Relaxed structures: Zr3Sn on amorphous HfSiO4

The learned potential PET-MAD made the oxide and the electrode by melting and quenching. DFT then relaxed the atoms toward forces of 0.1 eV/Å.

A periodic stack of oxide and electrode (Hf19O76Si19Sn13Zr37), relaxed in r2SCAN:
164
Lattice="10.5 0 0 0 10.5 0 0 0 26.293" pbc="T T T"
O 9.214 0.639 0.007
O 10.181 3.162 0.005
O 1.302 0.981 0.082
Hf 3.788 7.955 0.071
O 6.194 1.931 0.217
Si 10.4 1.669 0.546
O 2.255 9.165 0.582
O 7.506 7.473 0.718
Hf 9.58 8.144 0.989
O 5.266 9.144 1.033
O 10.464 6.484 1.405
O 5.918 4.89 1.533
O 3.89 6.598 1.497
Si 6.627 8.514 1.649
Hf 5.899 0.875 1.715
O 7.504 9.883 1.789
O 3.717 0.874 2.015
O 3.339 3.976 1.994
O 0.054 1.483 2.143
Si 4.378 5.216 2.122
O 10.319 9.49 2.225
Hf 1.764 10.352 2.164
O 8.783 4.644 2.338
O 7.709 1.773 2.623
Si 9.834 5.804 2.75
Hf 7.129 3.719 2.836
O 5.438 2.421 3.054
O 6.459 7.874 3.126
Hf 3.502 2.446 3.246
O 8.949 7.155 3.205
Hf 9.06 0.432 3.307
O 2.321 8.899 3.361
O 4.582 5.282 3.753
O 1.955 1.05 3.939
O 0.391 5.385 3.858
Si 7.79 7.891 4.11
O 8.257 9.389 4.379
O 7.064 4.393 4.649
O 9.68 1.404 4.848
Si 2.536 8.417 4.89
O 3.873 7.474 5.026
Si 4.06 5.892 5.164
O 3.644 2.105 5.35
O 7.426 6.948 5.366
Si 2.565 0.853 5.459
O 1.345 7.546 5.507
O 2.79 5.04 5.687
O 2.948 9.809 5.696
Si 6.864 5.499 5.789
Hf 0.722 5.62 5.818
O 9.564 4.331 6.011
O 5.279 5.603 6.23
Hf 10.269 2.418 6.454
O 1.688 1.357 6.744
Zr 2.667 3.351 7.175
O 9.803 6.378 7.165
O 7.398 5.077 7.265
Sn 9.965 9.635 7.489
Si 9.045 4.854 7.602
O 8.997 3.17 7.966
Sn 5.481 1.921 8.592
Sn 7.527 8.94 8.589
Zr 5.582 4.904 8.738
Zr 1.136 0.852 9.013
Zr 8.497 1.415 8.965
Sn 2.499 5.745 9.022
Zr 9.986 6.934 9.173
Zr 4.722 7.854 9.157
Zr 0.385 3.663 9.464
Sn 3.754 10.497 10.051
Zr 3.2 3.007 10.577
Zr 6.975 7.191 10.775
Zr 1.814 8.206 10.765
Zr 9.614 9.621 10.817
Zr 8.562 4.812 10.91
Zr 6.616 10.405 10.977
Sn 6.297 2.961 11.256
Sn 4.484 5.652 11.426
Zr 9.442 1.896 11.722
Zr 1.411 5.466 12.081
Zr 4.356 8.548 12.218
Zr 1.681 0.191 12.292
Zr 9.348 7.243 12.72
Zr 4.468 1.073 12.96
Zr 1.418 2.839 13.183
Zr 6.761 6.007 13.796
Zr 6.936 9.033 13.817
Zr 7.18 1.965 14.015
Zr 4.468 3.693 13.965
Zr 9.289 4.415 14.046
Zr 1.379 8.072 14.149
Zr 9.616 10.242 14.073
Zr 3.769 6.391 14.265
Zr 2.231 0.896 15.176
Zr 4.4 9.287 15.253
Zr 1.382 4.948 15.456
Zr 9.826 2.185 15.775
Zr 9 7.264 15.763
Sn 5.135 1.501 16.18
Zr 6.847 4.045 16.189
Zr 7.585 10.077 16.599
Zr 5.819 7.026 16.785
Sn 2.608 7.466 16.91
Sn 0.127 9.873 16.918
Sn 3.962 4.653 17.077
Sn 9.513 4.671 17.281
O 7.647 7.983 17.547
Sn 1.811 2.744 17.613
Zr 2.962 10.428 17.899
O 5.839 7.254 19.178
Si 7.294 7.999 19.159
O 4.248 0.077 19.505
O 7.225 9.57 19.516
O 2.769 6.034 20.18
O 8.242 7.165 20.171
O 5.773 4.288 20.343
Hf 4.729 5.918 20.261
O 8.236 3.108 20.649
O 10.055 8.999 20.64
O 6.027 1.672 20.775
O 0.156 6.403 20.785
O 2.097 10.173 20.826
Si 3.503 0.474 20.863
Si 6.644 3.138 21.028
Si 9.565 7.534 21.021
O 1.289 4.104 21.224
Si 1.552 5.674 21.161
Hf 6.623 10.359 21.205
O 3.242 2.005 21.297
O 0.243 1.6 21.736
Hf 0.495 10.107 21.938
O 4.428 10.289 22.127
O 4.697 6.138 22.207
Hf 8.917 2.24 22.266
O 6.901 8.77 22.427
Hf 1.875 2.75 22.493
O 6.853 3.238 22.675
O 1.899 6.171 22.7
O 9.306 7.625 22.7
O 1.286 8.802 23.309
Si 7.899 8.138 23.498
O 2.398 0.834 23.592
Si 3.953 0.25 23.657
O 10.029 3.308 23.669
O 2.922 3.899 23.703
Hf 3.819 5.633 23.879
O 10.312 0.238 23.998
O 5.012 1.341 24.102
O 7.993 1.468 24.143
Hf 0.753 6.991 24.164
O 7.533 6.793 24.278
Hf 6.334 2.702 24.595
Si 8.88 0.261 24.744
O 8.182 9.294 24.652
O 3.67 9.559 24.743
O 5.387 4.485 24.829
Si 9.593 4.049 25.048
O 10.172 5.547 24.982
Hf 1.559 9.951 25.036
O 2.507 6.84 25.11
O 5.073 6.911 25.237
O 7.951 4.142 25.326
O 0.107 8.417 25.611
Hf 6.679 5.811 25.716

A periodic stack of oxide and electrode (Hf19O76Si19Sn13Zr37), relaxed in r2SCAN:
164
Lattice="10.5 0 0 0 10.5 0 0 0 26.4294" pbc="T T T"
Hf 0.073 4.693 0.163
O 3.185 10.321 0.502
O 9.399 0.905 0.58
O 1.988 4.252 0.628
O 4.432 5.204 0.629
O 5.772 0.755 0.667
O 2.375 7.453 0.668
O 8.141 8.789 1.14
Hf 6.315 9.345 1.147
O 4.052 2.566 1.203
Si 3.438 4.122 1.28
Hf 1.804 9.251 1.383
Hf 9.224 7.261 1.646
O 10.383 2.99 1.826
Si 10.157 1.399 1.902
O 6.62 3.72 2.105
O 10.301 5.479 2.09
O 1.04 0.599 2.198
O 7.618 6.24 2.272
Hf 5.744 2.051 2.445
O 5.237 8.566 2.629
O 6.942 0.374 2.842
O 0.148 8.296 2.797
O 3.463 4.338 2.882
Si 7.156 4.927 3.086
O 9.352 1.179 3.294
O 2.984 9.811 3.267
Hf 10.344 4.125 3.554
O 8.429 4.268 3.828
Si 4.271 8.919 3.817
Si 8.142 0.254 3.933
O 8.583 9.194 4.108
Hf 1.758 0.638 4.247
O 1.794 2.717 4.156
O 6.019 5.275 4.211
Si 2.695 4.118 4.269
Si 10.109 8.629 4.344
O 5.511 2.213 4.37
O 1.505 5.22 4.41
O 3.595 7.676 4.612
O 0.437 9.892 4.909
O 5.037 9.79 4.964
O 10.132 7.313 5.274
O 7.87 0.951 5.351
O 3.808 4.261 5.42
Si 5.279 4.969 5.614
O 10.211 4.096 5.652
O 2.799 0.341 5.849
Hf 6.452 2.016 6.202
Si 3.687 7.298 6.193
Hf 0.551 5.873 6.324
Si 4.179 10.181 6.288
O 4.992 6.37 6.398
O 6.167 4.033 6.596
O 2.338 6.657 6.704
O 4.991 0.832 7.06
O 3.945 8.724 7.071
Zr 9.789 2.94 7.241
Sn 1.902 3.175 8.612
Zr 7.362 3.992 8.608
Sn 7.687 1.05 8.937
Zr 4.453 1.33 9.126
Zr 10.264 5.105 9.338
Zr 3.601 8.643 9.419
Sn 8.113 7.056 10.004
Sn 1.695 0.234 10.281
Sn 5.051 3.878 10.439
Zr 2.658 5.891 10.44
Zr 9.755 2.591 10.489
Zr 6.049 9.59 10.639
Zr 0.523 7.943 10.689
Zr 9.144 10.097 11.204
Zr 5.479 6.75 11.574
Zr 2.161 2.993 11.675
Zr 6.926 1.688 11.837
Zr 7.671 4.593 12.037
Zr 4.173 0.809 12.177
Zr 0.257 5.287 12.342
Zr 3.036 8.441 12.452
Zr 8.324 7.512 13.024
Zr 1.257 0.331 13.247
Zr 4.618 3.821 13.303
Zr 9.58 2.565 13.414
Zr 2.946 5.891 13.83
Zr 5.872 9.266 13.994
Sn 8.816 10.354 14.266
Zr 6.027 6.228 14.547
Zr 0.405 7.949 14.585
Zr 6.78 2.571 14.826
Zr 1.567 3.058 14.876
Zr 9.248 5.09 15.012
Zr 3.92 1.254 15.251
Zr 2.948 8.262 15.865
Zr 0.919 0.171 16.235
Sn 8.259 7.761 16.164
Zr 4.221 4.428 16.329
Zr 9.231 2.264 16.4
Sn 1.351 5.531 16.442
Sn 6.64 0.181 16.546
Sn 7.178 4.594 17.161
Zr 5.531 7.98 17.187
Zr 0.48 8.038 17.765
Zr 2.361 2.498 17.872
Sn 3.617 10.346 17.912
O 10.15 10.154 18.013
Zr 5.549 2.349 18.266
Sn 3.212 6.401 18.518
Sn 6.163 10.026 19.335
O 0.777 1.397 19.565
Si 0.067 10.394 19.553
O 1.06 9.106 19.771
O 0.067 6.383 20.294
O 5.339 2.948 20.416
O 8.325 4.965 20.546
O 2.67 2.788 20.603
O 0.167 3.68 20.59
Hf 1.696 7.461 20.692
O 9.501 10.246 20.747
Si 1.083 2.382 20.856
Si 9.866 5.083 20.948
Hf 6.571 4.463 21.237
Si 4.094 2.444 21.354
O 5.444 5.954 21.705
O 4.082 0.897 21.79
O 3.167 8.482 21.844
O 0.872 1.398 22.117
O 2.069 6.088 22.327
O 10.069 5.245 22.571
O 4.355 3.385 22.673
Hf 4.014 6.804 22.733
Hf 9.291 9.776 22.655
O 7.606 0.408 22.878
O 8.051 8.224 22.877
O 7.308 4.047 22.974
O 1.571 3.627 23.126
Hf 3.938 9.93 23.071
Si 1.052 5.132 23.216
O 5.374 8.371 23.359
O 0.253 8.539 23.374
Hf 1.337 1.844 24.008
Si 6.901 8.101 23.989
O 2.689 0.341 24.294
Si 6.964 0.448 24.331
O 10.042 0.579 24.274
Si 4.214 3.764 24.26
O 4.011 5.394 24.305
O 5.326 0.59 24.356
O 2.96 7.787 24.458
O 6.854 6.618 24.658
Hf 7.171 4.645 24.814
O 0.994 5.624 24.76
O 3.128 2.759 24.958
O 7.184 9.43 24.997
O 5.563 3.457 25.098
Hf 0.931 7.806 25.055
O 7.788 1.601 25.169
O 0.041 2.659 25.433
Si 9.387 1.463 25.49
Hf 4.124 1.194 26.006
O 8.677 4.351 25.956
Hf 3.935 6.856 26.073
O 10.036 6.766 26.334
O 0.61 9.292 26.304
O 5.279 8.165 26.378

A periodic stack of oxide and electrode (Hf19O76Si19Sn13Zr37), relaxed in r2SCAN:
164
Lattice="10.5 0 0 0 10.5 0 0 0 25.7789" pbc="T T T"
Hf 7.796 3.23 0.015
O 3.604 5.596 0.398
Hf 10.143 6.352 0.521
O 1.375 7.367 0.453
Hf 0.996 2.91 0.697
Si 2.22 8.703 0.672
O 8.065 9.921 0.658
O 9.396 2.448 0.886
O 5.893 7.16 1.059
Si 5.279 8.651 1.086
O 3.689 8.303 1.343
O 9.175 7.555 1.662
O 1.45 9.664 1.706
O 10.485 4.915 1.982
Hf 4.487 6.087 1.993
O 2.36 3.453 2.087
O 7.41 3.344 2.231
O 5.984 9.301 2.379
O 0.62 1.575 2.475
Hf 8.159 9.04 2.473
O 4.786 4.055 2.69
Si 0.801 0.017 2.876
O 4.236 1.564 2.878
Hf 8.966 1.791 2.931
Si 3.507 2.987 3.058
O 9.721 10.199 3.114
O 7.406 0.617 3.168
Si 6.361 4.013 3.284
O 6.454 5.651 3.419
Si 10.426 5.289 3.553
O 3.399 6.499 3.582
Hf 5.479 0.315 3.719
O 8.915 5.521 3.992
O 0.821 6.588 3.965
O 7.665 7.925 4.068
O 4.123 9.423 4.105
O 1.59 10.263 4.25
O 0.529 4.022 4.369
Si 7.612 6.379 4.442
O 2.997 3.088 4.613
O 6.334 3.274 4.675
Si 2.267 6.617 4.704
O 8.941 2.26 4.808
Si 2.816 9.519 4.977
Si 1.769 3.848 5.376
O 2.374 8.025 5.543
O 5.809 0.857 5.634
O 2.34 5.363 5.76
Hf 7.395 2.279 6.046
O 7.358 6.044 5.976
O 3.13 10.288 6.361
O 1.333 3.244 6.808
Hf 4.593 0.927 7.323
O 4.215 2.873 7.611
Zr 7.955 5.316 7.766
Zr 2.464 8.93 7.927
Zr 10.065 2.766 8.187
Zr 2.703 4.158 8.289
Sn 10.443 7.448 8.509
Sn 7.499 0.57 8.609
Sn 4.891 6.496 8.655
Zr 5.87 3.267 8.926
Sn 2.297 0.978 9.242
Zr 10.18 10.239 9.523
Zr 7.801 7.88 9.826
Zr 4.868 9.297 9.77
Zr 10.105 5.181 10.328
Zr 2.473 7.255 10.427
Sn 7.148 5.221 10.716
Zr 8.391 2.504 10.879
Zr 1.086 2.861 10.947
Sn 3.839 4.566 10.954
Sn 5.673 1.289 11.251
Zr 2.339 9.998 11.767
Zr 10.396 8.144 11.898
Zr 5.017 7.238 12.123
Zr 7.438 9.424 12.153
Sn 10.027 0.672 12.469
Zr 1.68 5.487 12.727
Zr 3.308 2.389 12.893
Zr 6.015 3.677 12.903
Zr 8.217 6.578 13.047
Zr 9.739 3.662 13.397
Zr 4.726 10.393 13.619
Zr 7.481 1.326 14.215
Zr 2.568 7.96 14.255
Zr 1.645 0.451 14.588
Zr 6.086 8.034 14.828
Zr 9.389 9.267 14.763
Zr 4.295 5.359 14.87
Zr 0.148 6.175 15.23
Sn 1.725 3.521 15.291
Zr 7.41 4.604 15.255
Zr 4.825 2.593 15.687
Zr 9.829 1.601 16.112
Sn 3.683 10.253 16.501
Sn 8.234 7.288 16.674
Zr 6.643 10.243 16.782
Zr 1.123 8.6 17.013
Sn 4.194 7.525 17.129
Sn 7.382 2.538 17.422
Zr 2.174 5.503 17.518
Zr 9.423 4.875 17.769
Zr 6.104 5.239 17.759
O 0.93 4.719 19.007
O 0.288 8.68 19.116
Si 0.658 6.999 19.216
O 5.81 10.077 19.427
O 9.643 6.371 19.577
O 8.476 9.849 19.604
O 2.926 0.282 19.78
O 5.995 5.062 19.967
Si 7.074 9.328 20.193
Si 9.972 9.584 20.22
Si 4.306 10.019 20.203
O 0.328 0.447 20.331
O 1.868 2.638 20.338
Hf 7.864 5.782 20.287
O 4.046 8.446 20.32
O 7.013 7.721 20.428
Si 1.785 1.085 20.63
O 1.417 6.889 20.743
Hf 1.337 4.461 20.982
O 3.212 5.146 20.961
O 8.501 4.131 21.406
Hf 4.965 4.476 21.606
O 9.847 8.735 21.589
O 4.524 0.22 21.663
O 8.059 1.412 21.743
Hf 3.381 7.26 21.743
O 5.813 2.765 21.821
O 6.856 9.709 21.766
O 10.373 2.581 22.222
Si 8.753 2.737 22.186
O 0.026 5.504 22.264
O 5.13 6.335 22.31
O 1.942 1.02 22.353
O 2.075 8.851 22.393
O 7.687 6.29 22.508
Hf 6.237 1.045 22.563
Hf 0.522 7.509 22.655
Hf 6.453 7.898 22.653
O 1.96 3.638 22.954
O 4.558 8.56 23.134
Si 1.152 2.256 23.198
O 2.289 6.503 23.355
Hf 3.313 10.092 23.424
Hf 8.971 5.27 23.5
O 4.43 4.105 23.715
O 8.38 3.24 23.754
O 4.489 1.342 23.949
O 7.367 8.604 24.218
O 9.913 6.949 24.28
O 7.164 0.802 24.368
Hf 2.656 4.965 24.573
O 0.823 1.833 24.691
Si 4.476 2.784 24.738
O 2.529 9.57 25.136
Si 7.119 9.899 25.161
O 0.809 4.61 25.361
O 3.03 2.975 25.454
O 8.467 5.083 25.546
O 5.82 2.975 25.623
O 5.525 9.654 25.636

A periodic stack of oxide and electrode (Hf19O76Si19Sn13Zr37), relaxed in r2SCAN:
164
Lattice="10.5 0 0 0 10.5 0 0 0 26.1745" pbc="T T T"
Hf 3.234 5.076 0.04
O 8.757 1.938 0.107
O 3.293 3.151 0.213
Si 10.3 1.594 0.395
O 9.132 6.286 0.479
O 10.462 10.467 0.523
Hf 4.386 1.365 0.716
O 6.121 2.307 0.651
O 3.057 10.006 0.654
Si 7.635 2.526 1.104
O 1.274 4.747 1.058
Hf 0.359 6.479 1.256
O 7.94 4.052 1.402
O 6.514 7.223 1.359
O 9.244 8.498 1.591
O 0.314 2.217 1.833
O 1.252 8.513 1.842
Si 10.41 9.552 1.867
O 5.546 0.124 2.015
O 3.507 5.144 2.093
Si 2.795 9.189 2.059
Hf 7.942 5.838 2.191
O 3.933 8.089 2.233
O 3.267 1.718 2.309
Hf 2.236 3.309 2.265
O 7.916 1.54 2.481
O 9.86 5.89 2.984
Si 6.531 0.802 3.089
O 10.32 10.406 3.184
Hf 5.513 8.064 3.449
O 2.578 9.982 3.452
O 7.067 4.834 3.736
Si 3.486 5.463 3.713
Hf 10.018 1.791 3.841
O 7.595 7.39 3.751
O 0.986 3.37 3.925
O 1.97 6.029 4.043
O 6.98 9.969 3.969
O 6.004 1.897 4.108
O 4.732 6.383 4.137
O 3.392 3.882 4.191
O 9.186 3.57 4.697
Hf 0.285 5.19 4.722
O 4.605 9.149 4.812
Si 3.293 10.077 4.922
Si 7.842 4.436 5.043
Si 8.513 7.501 5.102
O 10.019 8.085 5.2
O 8.951 0.386 5.342
O 3.663 1.119 5.349
O 0.83 1.277 5.295
Si 7.533 10.104 5.527
O 8.667 5.876 5.594
Hf 2.312 2.755 5.672
Hf 5.489 2.168 6.023
O 7.642 8.549 6.026
O 2.216 9.627 6.077
Hf 0.236 9.923 6.094
O 7.021 3.648 6.186
O 1.101 4.278 6.34
O 6.55 0.416 6.51
O 4 3.313 6.701
Sn 3.503 7.037 7.919
Zr 7.667 3.293 8.326
Zr 1.204 4.848 8.314
Zr 2.824 10.278 8.569
Zr 6.528 0.71 8.741
Sn 10.103 1.014 8.656
Zr 4.275 3.003 8.762
Zr 8.96 6.213 8.851
Sn 0.99 7.9 9.195
Sn 5.991 5.523 9.369
Zr 5.559 8.399 9.723
Zr 8.801 8.866 10.163
Zr 1.877 2.426 10.289
Zr 9.718 3.8 10.497
Zr 3.119 5.53 10.523
Zr 4.42 0.657 10.951
Zr 6.483 3.225 11.178
Zr 8.511 1.11 11.281
Zr 0.878 10.307 11.267
Zr 7.925 6.354 11.63
Zr 3.159 8.418 11.605
Zr 0.383 6.415 11.739
Zr 6.611 9.331 12.364
Sn 3.919 3.467 12.476
Zr 5.318 6.364 12.525
Zr 0.944 3.596 13.09
Zr 9.443 8.648 13.284
Zr 2.794 0.943 13.58
Zr 8.455 3.788 13.6
Zr 6.353 1.442 13.698
Zr 2.728 6.083 13.785
Zr 1.452 9.021 14.077
Zr 9.898 1.047 14.156
Zr 4.57 9.203 14.741
Zr 7.442 7.005 14.759
Zr 5.703 4.031 14.987
Zr 10.493 6.256 15.033
Sn 7.579 9.808 15.399
Sn 2.921 3.446 15.558
Sn 4.843 6.574 15.846
Zr 0.148 3.214 16.12
Zr 1.997 0.412 16.443
Sn 4.745 1.36 16.439
Zr 7.642 2.035 16.495
Sn 8.229 4.873 16.55
Sn 2.379 7.884 16.576
Zr 9.871 8.587 16.844
Sn 1.4 5.479 17.748
Sn 10.035 0.902 17.761
Zr 2.469 2.81 18.522
O 9.913 7.811 19.107
O 6.211 0.782 19.744
O 7.809 9.2 19.744
O 4.184 2.532 19.827
Si 0.621 6.755 19.8
Si 9.281 8.826 20.269
O 1.57 2.829 20.426
Si 5.616 2.084 20.497
O 10.468 5.5 20.649
Si 6.627 9.938 20.561
O 10.263 10.06 20.593
O 5.346 8.934 20.692
O 6.725 3.216 20.754
O 1.422 7.748 20.81
O 2.583 0.082 21.486
Hf 3.022 1.96 21.594
O 9.322 7.982 21.661
O 2.858 4.567 21.838
Hf 0.799 4.274 21.911
Hf 1.09 9.434 21.924
O 5.038 1.675 22.014
O 4.159 6.894 21.987
Si 5.259 8.081 22.069
O 7.126 10.32 22.053
O 6.68 7.421 22.377
Hf 6.956 3.724 22.664
Si 3.919 5.441 22.654
O 10.181 2.877 22.858
O 8.357 5.044 22.896
O 5.257 4.655 23.017
Hf 8.427 6.971 23.105
O 2.1 2.466 23.258
O 0.683 5.875 23.324
O 4.845 9.153 23.264
O 0.523 0.281 23.38
Si 0.632 1.851 23.695
O 2.061 8.3 23.727
Hf 6.307 0.431 23.758
O 7.06 2.217 23.866
O 3.148 5.806 24.119
Si 1.719 6.744 24.158
O 9.498 8.029 24.479
O 4.507 0.555 24.948
Hf 3.585 9.261 24.858
O 7.053 7.061 25.031
O 7.287 9.918 25.15
O 0.642 2.099 25.315
O 4.599 7.886 25.718
O 1.686 6.768 25.794
Hf 8.317 8.422 25.9
O 5.179 5.396 26.091
Si 5.809 6.858 26.059

A periodic stack of oxide and electrode (Hf19O76Si19Sn13Zr37), relaxed in r2SCAN:
164
Lattice="10.5 0 0 0 10.5 0 0 0 26.0047" pbc="T T T"
O 1.43 5.479 0.014
Hf 3.376 6.065 0.011
O 3.582 0.132 0.117
O 9.953 7.307 0.103
Hf 8.016 5.514 0.269
O 1.314 9.447 0.308
O 4.237 7.868 0.547
O 9.937 2.397 0.716
O 6.609 4.226 0.728
Si 5.325 3.315 1.089
O 9.101 10.187 1.301
O 3.918 4.226 1.373
O 7.172 6.94 1.5
Hf 7.525 8.893 1.632
Hf 0.557 6.374 1.8
O 5.734 9.539 1.88
Si 1.569 9.575 1.934
O 2.746 6.279 2.045
O 9.247 5.459 2.094
Si 4.471 8.515 2.089
Hf 9.741 1.399 2.361
O 5.505 2.464 2.429
O 0.564 8.379 2.447
O 3.061 9.215 2.441
O 1.149 0.525 2.539
O 1.318 4.341 2.633
Si 2.896 4.746 2.616
O 7.927 1.726 3.071
O 4.971 7.455 3.222
Hf 7.454 6.128 3.447
O 8.305 8.217 3.403
O 7.069 4.223 3.525
Si 6.68 2.643 3.553
O 0.616 6.461 3.876
O 3.599 4.497 4.043
O 10.451 2.457 4.051
Hf 10.45 4.565 4.346
Hf 10.007 8.131 4.48
O 10.426 10.022 4.576
O 8.927 5.881 4.797
Hf 1.163 1.052 4.955
O 6.074 2.295 4.996
O 4.382 9.53 4.98
O 3.017 1.739 5.099
O 6.562 6.628 5.182
Hf 4.832 7.584 5.3
Si 2.955 4.944 5.519
O 1.418 4.499 5.574
O 3.236 6.509 5.611
Hf 4.54 2.306 6.199
O 2.108 9.807 6.328
O 9.439 7.993 6.426
Si 3.744 9.804 6.434
O 3.704 4.102 6.689
Zr 8.03 6.515 6.766
O 0.674 1.187 6.887
O 4.228 0.609 7.245
O 4.356 8.497 7.2
Si 1.229 10.237 7.792
Sn 7.346 0.432 7.889
Sn 9.664 4.415 7.864
Zr 9.379 8.829 8.44
Zr 9.848 1.668 8.473
Sn 5.888 5.668 8.588
Zr 5.8 8.549 8.735
Zr 3.535 4.035 9.015
Sn 0.945 6.587 9.237
Zr 4.793 1.236 9.344
Zr 7.259 3.15 9.346
Sn 1.964 1.729 9.826
Zr 8.509 6.226 10.009
Zr 1.613 9.37 10.316
Zr 3.621 6.793 10.508
Zr 0.356 4.004 10.641
Zr 7.301 0.216 10.885
Zr 5.815 4.81 11.428
Sn 9.404 8.629 11.511
Zr 10.085 1.063 11.617
Sn 6.41 7.721 11.608
Zr 4.479 9.79 11.594
Sn 8.322 3.54 12.151
Sn 2.972 4.374 12.268
Zr 0.911 6.56 12.355
Zr 2.298 1.39 12.696
Zr 5.652 1.989 12.853
Zr 8.48 6.424 13.359
Sn 2.411 8.843 13.474
Zr 4.76 6.541 13.829
Zr 0.272 3.943 13.962
Zr 6.907 9.548 14.024
Zr 8.64 1.589 14.446
Zr 9.924 9.03 14.376
Zr 4.244 0.281 14.795
Zr 3.505 3.145 14.969
Zr 7.195 4.541 15.238
Zr 2.004 6.427 15.284
Zr 0.93 1.199 15.42
Zr 7.042 7.377 16.047
Zr 6.182 2.174 16.273
Zr 9.741 6.126 16.297
Zr 4.056 8.137 16.284
Sn 1.383 9.014 16.708
Zr 4.557 5.202 16.829
Zr 8.959 10.306 16.906
Sn 1.451 3.902 16.956
Zr 9.138 2.966 17.224
Sn 6.006 9.989 17.356
Zr 3.161 0.926 17.515
O 8.673 6.995 18.205
Hf 7.19 5.46 18.598
O 9.89 9.345 18.757
O 5.14 5.204 18.924
O 8.3 3.792 19.109
Si 9.352 7.935 19.394
O 2.21 1.036 19.545
Hf 0.282 0.437 19.717
O 0.037 7.081 20.078
O 9.802 2.001 20.271
O 3.893 2.928 20.276
O 2.164 5.611 20.449
Si 9.095 3.431 20.504
Hf 3.959 4.877 20.479
O 7.213 6.271 20.489
O 8.339 8.53 20.489
Si 3.197 1.56 20.745
O 10.222 4.543 20.714
Si 0.646 5.849 20.945
O 4.262 0.408 21.018
O 5.825 8.551 21.202
Si 7.181 7.687 21.258
O 0.375 10.062 21.53
O 8.03 3.378 21.714
O 2.237 1.765 22.038
O 5.008 5.538 22.043
O 6.911 1.029 22.265
Hf 5.513 10.181 22.277
O 0.632 6.106 22.536
Si 7.204 2.522 22.818
O 3.27 3.986 22.782
O 7.645 7.836 22.85
Si 0.678 9.838 23.091
O 5.833 3.312 23.203
Si 2.245 2.815 23.258
Si 4.766 4.531 23.275
O 2.254 9.72 23.438
O 0.759 3.32 23.52
O 0.023 8.446 23.8
O 4.586 0.492 23.909
O 5.434 8.611 24.028
O 10.396 0.368 24.181
O 8.104 2.407 24.156
Si 6.922 7.932 24.3
Hf 0.52 6.476 24.434
O 2.496 7.271 24.65
O 2.765 2.237 24.676
Hf 9.855 2.863 24.816
O 4.535 5.098 24.754
Hf 3.523 9.114 24.837
O 6.978 6.45 24.895
O 9.496 4.851 25
Si 4.026 1.345 25.173
O 7.768 8.886 25.403
Hf 9.92 9.388 25.57
O 5.079 2.331 25.856
